Relaxed surfaces of Zn2SiO4 (I-42d)

Miller indices refer to the conventional cell with roughly a = 7.0 Å, c = 6.4 Å. A slab's termination, or an adsorbate's site, needn't be the most stable one. Unless it was free, the lattice is the bulk crystal's, which may come from another functional.

A (101) slab (48 O, 12 Si and 24 Zn atoms), relaxed in r2SCAN+rVV10:
84
Lattice="6.9923 0 0 0 9.4947 0 0 0 28.1308" pbc="T T F"
O 5.717 3.666 7.884
O 2.159 8.602 7.887
Zn 1.909 1.152 8.021
O 4.966 8.388 8.045
O 1.488 3.422 8.146
Zn 5.205 5.413 8.115
Zn 0.232 8.19 8.092
O 0.018 1.362 8.287
O 3.497 6.229 8.285
O 6.94 6.286 8.426
O 3.661 1.589 8.46
Si 6.985 3.031 8.616
Si 3.495 7.856 8.576
Zn 5.34 0.592 8.839
Zn 2.35 4.823 9.119
Si 3.533 2.052 10.024
Si 0.06 6.559 10.057
O 0.202 8.198 10.136
O 6.859 3.329 10.245
O 3.575 3.664 10.218
O 3.386 8.146 10.202
O 4.862 1.331 10.639
O 2.128 1.431 10.611
O 1.402 5.817 10.576
O 5.64 6.076 10.713
Zn 5.285 4.158 11.015
Zn 1.778 9.02 10.954
Zn 1.073 2.728 11.645
Zn 4.572 7.466 11.617
Zn 5.315 1.04 12.481
Zn 1.856 5.778 12.471
O 5.691 8.637 12.73
O 2.172 3.886 12.787
O 4.879 4.048 12.906
O 1.399 8.82 12.859
O 6.941 1.946 13.042
O 3.461 6.704 13.066
O 3.634 1.73 13.234
O 0.174 6.491 13.205
Si 3.534 3.336 13.506
Si 0.058 8.099 13.468
Zn 2.433 0.447 14.08
Zn 5.93 5.225 14.051
Si 0.038 2.336 14.625
Si 3.555 7.067 14.663
O 0.138 3.941 14.896
O 3.67 8.675 14.925
O 3.445 3.725 15.089
O 6.957 8.462 15.065
O 1.383 1.623 15.225
O 5.668 1.786 15.344
O 4.895 6.347 15.272
O 2.195 6.529 15.4
Zn 1.819 4.631 15.649
Zn 5.352 9.388 15.66
Zn 4.569 2.944 16.485
Zn 1.075 7.701 16.514
Zn 1.788 1.514 17.116
Zn 5.274 6.146 17.176
O 2.144 9.09 17.418
O 5.624 4.241 17.52
O 1.366 4.341 17.492
O 4.898 9.35 17.555
O 0.079 2.008 17.913
O 3.363 2.342 17.886
O 6.882 7.02 17.929
O 3.699 6.969 17.994
Si 0.037 3.62 18.107
Si 3.556 8.607 18.074
Zn 5.846 0.848 19.012
Zn 1.844 5.08 19.292
Si 3.488 2.64 19.515
Si 6.992 7.311 19.555
O 0.165 4.082 19.671
O 3.444 8.881 19.705
O 3.514 4.309 19.844
O 0 8.937 19.846
Zn 1.709 0.259 20.016
O 4.984 2.25 19.985
Zn 3.728 6.977 20.039
Zn 5.405 4.52 20.11
O 1.47 6.778 20.085
O 2.221 2.006 20.247
O 5.655 6.564 20.243

A (101) slab (80 O, 20 Si and 40 Zn atoms), relaxed in r2SCAN+rVV10 with the first 54 atoms held:
140
Lattice="6.9923 0 0 0 9.4947 0 0 0 37.5914" pbc="T T F"
Si 0 2.293 14.657
Si 3.496 7.04 14.657
O 0.1 3.907 14.903
O 3.596 8.654 14.903
O 3.396 3.761 15.062
O 6.893 8.509 15.062
O 1.356 1.603 15.26
O 4.852 6.351 15.26
O 5.637 1.75 15.395
O 2.141 6.498 15.395
Zn 1.748 4.604 15.69
Zn 5.244 9.352 15.69
Zn 4.591 3.037 16.431
Zn 1.095 7.784 16.431
Zn 1.748 1.47 17.171
Zn 5.244 6.217 17.171
O 5.637 4.324 17.466
O 2.141 9.071 17.466
O 1.356 4.47 17.601
O 4.852 9.218 17.601
O 3.396 2.312 17.8
O 6.893 7.06 17.8
O 0.1 2.167 17.958
O 3.596 6.914 17.958
Si 0 3.781 18.204
Si 3.496 8.528 18.204
Zn 5.897 0.864 18.796
Zn 2.401 5.612 18.796
Si 3.496 2.695 19.387
Si 0 7.442 19.387
O 3.596 4.309 19.634
O 0.1 9.056 19.634
O 6.893 4.164 19.792
O 3.396 8.911 19.792
O 4.852 2.006 19.99
O 1.356 6.753 19.99
O 2.141 2.152 20.125
O 5.637 6.9 20.125
Zn 1.748 0.259 20.42
Zn 5.244 5.006 20.42
Zn 1.095 3.439 21.161
Zn 4.591 8.186 21.161
Zn 5.244 1.872 21.902
Zn 1.748 6.619 21.902
O 2.141 4.726 22.197
O 5.637 9.473 22.197
O 1.356 0.125 22.332
O 4.852 4.873 22.332
O 6.893 2.715 22.53
O 3.396 7.462 22.53
O 3.596 2.569 22.688
O 0.1 7.316 22.688
Si 3.496 4.183 22.935
Si 0 8.931 22.935
O 5.671 3.661 7.894
O 2.11 8.597 7.879
Zn 1.863 1.15 8.022
O 4.915 8.381 8.043
Zn 5.155 5.408 8.11
Zn 0.187 8.187 8.079
O 1.44 3.409 8.155
O 6.961 1.35 8.293
O 3.444 6.221 8.282
O 6.888 6.285 8.416
O 3.615 1.574 8.47
Si 6.935 3.019 8.624
Si 3.444 7.849 8.571
Zn 5.296 0.572 8.862
Zn 2.301 4.816 9.125
Si 3.484 2.044 10.03
Si 0.006 6.561 10.046
O 0.149 8.199 10.126
O 3.529 3.657 10.218
O 3.333 8.138 10.197
O 6.81 3.313 10.254
O 2.081 1.423 10.622
O 1.344 5.817 10.571
O 4.813 1.325 10.65
O 5.588 6.075 10.705
Zn 5.238 4.158 11.007
Zn 1.726 9.01 10.951
Zn 4.51 7.452 11.617
Zn 1.011 2.704 11.659
Zn 5.261 1.033 12.492
Zn 1.786 5.774 12.47
O 5.629 8.628 12.723
O 2.119 3.88 12.766
O 4.842 4.042 12.898
O 1.341 8.815 12.855
O 6.898 1.911 13.072
O 3.401 6.681 13.058
O 3.589 1.735 13.247
O 0.119 6.494 13.226
Si 3.483 3.346 13.487
Si 6.988 8.107 13.471
Zn 2.38 0.448 14.069
Zn 5.892 5.207 14.064
Zn 2.396 1.269 23.528
Zn 5.876 6.028 23.522
Si 6.979 3.13 24.104
Si 3.492 7.864 24.121
O 0.093 4.741 24.344
O 3.615 9.476 24.365
O 3.402 4.565 24.519
O 6.898 9.29 24.533
O 1.346 2.434 24.693
O 4.837 7.156 24.736
O 5.615 2.596 24.825
O 2.133 7.343 24.869
Zn 5.282 0.702 25.121
Zn 1.765 5.443 25.1
Zn 4.507 3.772 25.932
Zn 1.014 8.519 25.974
Zn 1.742 2.318 26.584
Zn 5.222 6.961 26.64
O 2.092 0.401 26.886
O 1.316 5.151 26.941
O 4.84 0.659 27.02
O 5.577 5.053 26.97
O 3.314 3.163 27.338
O 0.032 2.819 27.373
O 6.829 7.832 27.394
O 3.645 7.772 27.465
Si 3.502 9.41 27.545
Si 6.98 4.432 27.561
Zn 5.797 1.66 28.466
Zn 1.8 5.904 28.729
Si 3.439 3.457 28.968
Si 6.941 8.122 29.02
O 0.119 4.902 29.122
O 3.392 0.191 29.176
O 6.94 0.255 29.309
O 3.465 5.126 29.298
O 4.936 3.067 29.437
Zn 1.658 1.068 29.481
O 1.418 7.589 29.549
Zn 3.683 7.783 29.512
Zn 5.359 5.326 29.57
O 2.175 2.815 29.697
O 5.606 7.373 29.712
